Relaxed surfaces of Mo6Co5Si7 (C2/m)

Miller indices refer to the conventional cell with roughly a = 15.5 Å, b = 4.7 Å, c = 6.6 Å, beta = 115.2°. A slab's termination, or an adsorbate's site, needn't be the most stable one. Unless it was free, the lattice is the bulk crystal's, which may come from another functional.

A (11-1) slab (15 Co, 18 Mo and 21 Si atoms), relaxed in r2SCAN with the first 18 atoms held:
54
Lattice="7.9971 0 0 -3.9319 7.0708 0 0 0 24.7921" pbc="T T F"
Si 1.119 0.287 11.146
Co 5.088 0.098 11.243
Co 7.105 1.34 11.206
Co 1.126 2.581 11.169
Co 3.229 3.7 11.241
Si 1.141 4.875 11.206
Si 5.139 4.875 11.206
Co -0.948 6.05 11.171
Si 5.094 2.392 11.266
Mo -0.962 3.745 12.623
Mo 3.054 1.348 12.663
Mo 3.19 6.09 12.679
Si 0.41 1.497 13.06
Si 0.426 6.094 13.134
Si 4.374 3.62 13.209
Mo 5.747 1.371 13.646
Mo 1.731 3.769 13.606
Mo -2.337 6.097 13.59
Si -1.365 4.953 7.157
Si 2.573 2.439 7.259
Si 6.557 2.513 7.332
Si 2.59 7.036 7.292
Co 2.573 0.168 7.494
Co 4.661 1.322 7.499
Co 0.491 3.634 7.452
Co 4.585 5.983 7.504
Co 2.556 4.774 7.561
Mo 0.452 1.327 8.728
Mo 0.557 6.007 8.729
Mo 4.582 3.658 8.812
Si -2.075 6.049 9.221
Si 5.846 1.182 9.339
Si 1.865 3.598 9.298
Mo 3.144 1.352 9.772
Mo -0.935 3.662 9.756
Mo 3.232 6.042 9.816
Si 3.627 0.278 15.046
Co 1.573 1.398 15.002
Si -0.319 2.739 15.035
Co -0.309 5 15.039
Si 7.627 0.243 15.068
Co 3.671 2.536 15.074
Co 5.681 3.786 15.071
Si 3.654 4.874 15.11
Co 1.794 6.127 15.085
Mo 5.703 1.444 16.478
Mo 1.677 3.766 16.465
Mo -2.329 6.146 16.453
Si 2.897 1.481 17.12
Si -1.046 3.9 17.145
Mo 0.182 1.491 17.222
Mo 0.302 6.191 17.198
Mo 4.297 3.766 17.25
Si 2.939 6.122 17.267

A (010) slab (25 Co, 30 Mo and 35 Si atoms), relaxed in r2SCAN:
90
Lattice="6.5271 0 0 -0.3936 13.9765 0 0 0 26.5312" pbc="T T F"
Si 4.885 1.189 7.319
Si 1.218 12.71 7.335
Si 1.443 3.512 7.372
Co 3.212 2.379 8.449
Si 3.076 6.998 8.418
Co 2.893 13.944 8.415
Mo 0.771 1.122 8.589
Co 3.089 4.724 8.572
Co 2.993 9.272 8.635
Co 2.882 11.594 8.571
Mo 5.411 12.929 8.611
Mo 5.657 3.433 8.652
Mo 0.755 5.722 8.69
Mo 5.383 8.21 8.73
Mo 0.527 10.519 8.694
Si 4.87 5.76 9.449
Si 1.265 8.179 9.465
Si 4.648 10.557 9.497
Si 4.731 1.205 9.669
Si 1.57 3.439 9.724
Si 1.379 12.8 9.683
Si 6.519 0.002 10.908
Mo 2.377 1.143 10.869
Co 6.408 2.237 10.885
Mo 3.965 3.527 10.864
Co -0.075 4.63 10.885
Mo 2.327 5.9 10.887
Co 6.326 6.987 10.864
Mo 3.815 8.082 10.889
Co 6.206 9.347 10.891
Mo 2.173 10.457 10.854
Co -0.264 11.736 10.904
Mo 3.767 12.826 10.878
Si 4.822 5.762 12.01
Si 1.31 8.222 12.01
Si 4.596 10.48 12.044
Si 4.74 1.257 12.084
Si 1.527 3.511 12.087
Si 1.396 12.721 12.086
Co 3.262 0.005 13.266
Mo 0.735 1.096 13.266
Co 3.126 2.369 13.266
Mo 5.63 3.503 13.266
Co 3.197 4.749 13.266
Mo 0.676 5.863 13.266
Si 3.068 6.994 13.266
Mo 5.457 8.125 13.266
Co 2.935 9.237 13.266
Mo 0.506 10.475 13.266
Co 3.008 11.614 13.266
Mo 5.399 12.886 13.266
Si 4.74 1.257 14.447
Si 1.527 3.511 14.444
Si 1.396 12.721 14.445
Si 4.822 5.762 14.521
Si 1.31 8.222 14.521
Si 4.596 10.48 14.487
Si 6.519 0.002 15.623
Co 6.408 2.237 15.646
Co -0.075 4.63 15.646
Mo 2.327 5.9 15.644
Mo 3.815 8.082 15.643
Co 6.206 9.347 15.64
Co -0.264 11.736 15.627
Mo 2.377 1.143 15.662
Mo 3.965 3.527 15.667
Co 6.326 6.987 15.667
Mo 2.173 10.457 15.677
Mo 3.767 12.826 15.653
Si 1.57 3.439 16.807
Si 1.379 12.8 16.848
Si 4.731 1.205 16.862
Si 4.648 10.557 17.034
Si 4.87 5.76 17.083
Si 1.265 8.179 17.066
Mo 0.755 5.722 17.841
Mo 5.383 8.21 17.801
Mo 0.527 10.519 17.837
Mo 0.771 1.122 17.943
Mo 5.657 3.433 17.88
Co 2.993 9.272 17.897
Mo 5.411 12.929 17.92
Co 3.089 4.724 17.96
Co 2.882 11.594 17.96
Co 3.212 2.379 18.082
Si 3.076 6.998 18.113
Co 2.893 13.944 18.117
Si 4.885 1.189 19.212
Si 1.443 3.512 19.16
Si 1.218 12.71 19.196

A (110) slab (15 Co, 18 Mo and 21 Si atoms), relaxed in r2SCAN with the first 20 atoms held:
54
Lattice="6.5271 0 0 3.0668 7.3857 0 0 0 28.1382" pbc="T T F"
Co 3.189 2.172 11.813
Si 7.813 5.859 11.802
Mo 7.228 3.221 12.172
Si 1.533 0.599 12.538
Si 3.067 4.291 12.538
Mo 5.432 5.362 12.904
Si 4.847 2.724 13.274
Co 2.944 6.41 13.263
Mo 3.963 0.229 13.675
Co 6.459 1.28 14.034
Si 7.813 5.08 14.08
Mo 2.327 2.488 14.447
Co 6.33 3.518 14.8
Si 4.6 7.211 14.8
Mo 3.807 4.548 15.152
Si 4.847 1.956 15.519
Co 6.201 5.756 15.565
Mo 8.698 6.807 15.925
Co 3.189 0.625 16.336
Si 7.813 4.312 16.325
Co 2.982 3.666 7.433
Si 1.579 2.021 7.893
Si 3.045 5.846 7.946
Mo 7.299 4.619 7.986
Si 4.798 4.272 8.567
Mo 5.393 6.904 8.617
Co 6.509 0.549 8.809
Mo 3.929 1.759 9.269
Co 6.444 2.843 9.425
Si 7.813 6.697 9.375
Mo 2.335 4.041 9.965
Si 1.525 1.425 10.279
Co 6.328 5.061 10.312
Mo 3.815 6.093 10.635
Si 4.844 3.518 10.945
Co 6.214 7.296 11.051
Mo 5.637 0.965 11.412
Mo 0.693 1.65 16.688
Si 3.079 2.74 17.042
Si 4.591 6.395 17.093
Mo 5.43 3.832 17.418
Co 2.921 4.868 17.774
Si 4.855 1.173 17.864
Mo 6.986 6.093 18.191
Si 7.807 3.427 18.549
Co 3.018 7.137 18.578
Mo 2.31 0.922 18.854
Co 6.281 2.016 19.437
Si 4.541 5.552 19.443
Mo 3.783 2.999 19.541
Co 6.345 4.331 19.992
Si 4.787 0.384 20.163
Mo 8.572 5.28 20.17
Si 1.468 2.792 20.82

A (111) slab (20 Co, 24 Mo and 28 Si atoms), relaxed in r2SCAN with the first 27 atoms held:
72
Lattice="8.0905 0 0 -1.3793 8.0387 0 0 0 27.5725" pbc="T T F"
Mo 7.143 2.543 11.401
Co 0.963 6.209 11.687
Co 5.003 6.321 11.746
Si 1.787 2.144 11.786
Mo 4.419 2.028 12.221
Si 3.005 7.293 12.319
Mo 2.97 4.519 12.417
Co 2.387 0.226 12.893
Si 5.602 4.403 12.852
Co 6.426 0.338 12.951
Mo 0.247 4.003 13.237
Si 0.385 1.198 13.45
Mo -1.073 6.557 13.577
Co 2.282 2.32 13.995
Si 6.328 2.32 13.995
Si 1.593 6.34 13.995
Mo 4.259 6.122 14.414
Si 4.18 3.443 14.541
Mo 4.318 0.637 14.754
Co 6.229 4.303 15.04
Si 7.053 0.238 15.139
Co 2.178 4.415 15.098
Mo 1.594 0.122 15.574
Si 0.18 5.387 15.672
Mo 0.146 2.613 15.77
Si 2.778 2.497 16.205
Co 6.273 6.359 16.245
Si 3.858 6.094 7.336
Si 0.699 2.338 7.412
Co -0.153 5.91 7.475
Si 1.725 7.224 7.601
Mo 3.147 1.776 7.974
Mo 1.919 4.454 8.149
Si 4.659 4.097 8.329
Co 1.1 0.175 8.365
Co 3.714 8.028 8.44
Si 7.178 1.149 8.804
Mo 7.24 3.906 8.937
Mo 5.747 6.421 9.071
Co 5.222 2.152 9.456
Si 0.386 6.347 9.499
Co 1.16 2.205 9.669
Mo 3.039 5.885 9.913
Si 3.229 3.162 10.103
Mo 3.134 0.445 10.205
Si 5.82 0.226 10.619
Co 5.119 4.223 10.644
Si 1.032 4.221 10.656
Mo -1.031 8.028 11.031
Si 7.005 5.36 11.166
Co 2.234 6.459 16.33
Mo 5.517 2.088 16.587
Si 4.246 7.32 16.817
Mo 4.199 4.679 16.955
Si 3.517 0.401 17.345
Co 7.534 0.439 17.341
Si 6.828 4.362 17.332
Mo 1.441 4.227 17.759
Si 1.319 1.49 17.883
Mo 0.15 6.808 18.079
Co 3.424 2.382 18.446
Co 7.459 2.51 18.575
Si 2.922 6.474 18.748
Mo 5.551 6.193 18.754
Mo 5.454 0.753 18.936
Si 5.396 3.485 19.166
Co 3.375 4.512 19.545
Co -0.629 4.739 19.477
Si 7.973 0.464 19.671
Mo 2.531 0.125 19.759
Mo 1.456 2.878 19.954
Si 1.362 5.445 20.302

A (310) slab (20 Co, 24 Mo and 28 Si atoms), relaxed in r2SCAN with the first 24 atoms held:
72
Lattice="6.5271 0 0 3.0668 10.0127 0 0 0 27.9372" pbc="T T F"
Co 3.189 1.602 11.549
Si 7.813 6.596 11.548
Mo 7.228 2.376 12.343
Mo 3.807 5.637 12.264
Mo 7.029 9.04 12.332
Si 4.847 1.434 13.102
Co 9.526 9.815 13.127
Si 3.067 3.166 13.153
Si 7.813 4.897 13.204
Co 6.201 6.528 13.179
Si 4.6 8.172 13.153
Mo 2.327 0.694 14.042
Mo 5.432 3.955 13.963
Mo 8.698 7.304 13.974
Co 6.33 1.454 14.821
Co 2.944 4.729 14.757
Si 4.6 6.46 14.821
Si 7.914 9.748 14.757
Si 1.286 3.172 14.885
Co 6.256 8.192 14.885
Mo 3.807 2.213 15.601
Mo 7.029 5.617 15.668
Mo 3.768 8.965 15.679
Si 7.914 8.023 16.438
Mo 2.314 0.733 7.665
Mo 8.779 7.47 7.66
Si 4.83 6.71 7.926
Si 4.837 0.08 7.991
Si 1.569 3.375 8.099
Co 6.357 8.334 8.082
Co 6.619 1.405 8.174
Co 3.086 5.079 8.217
Mo 3.733 8.982 8.982
Mo 3.915 2.333 9.074
Mo 7.231 5.84 9.106
Si 4.903 4.791 9.463
Co 6.445 3.208 9.723
Co 6.203 9.938 9.825
Si 1.531 1.662 9.913
Si 3.124 6.543 9.876
Si 7.812 8.363 9.852
Mo 5.457 7.369 10.644
Mo 5.62 0.702 10.665
Mo 2.334 4.109 10.729
Si 4.833 3.199 11.369
Co 6.314 4.872 11.45
Co 2.938 8.143 11.456
Si 4.601 9.861 11.479
Si 1.291 1.451 16.515
Co 6.217 3.123 16.538
Si 4.614 4.729 16.512
Co 2.989 6.401 16.481
Si 6.147 9.749 16.467
Mo 5.441 0.555 17.3
Mo 2.205 3.881 17.27
Mo 5.375 7.274 17.336
Co 2.947 1.316 18.039
Si 4.371 9.652 18.145
Si 7.902 6.326 18.184
Co 2.827 8.041 18.194
Si 4.635 3.029 18.276
Co 6.266 4.76 18.319
Mo 7.126 2.172 18.895
Mo 3.756 5.572 18.867
Mo 6.797 8.849 18.903
Co 2.993 2.853 19.804
Si 1.524 4.477 19.79
Si 6.04 6.478 19.813
Co 9.414 9.863 19.811
Si 4.59 1.166 19.89
Si 4.234 7.986 19.997
Mo 2.131 0.519 20.334
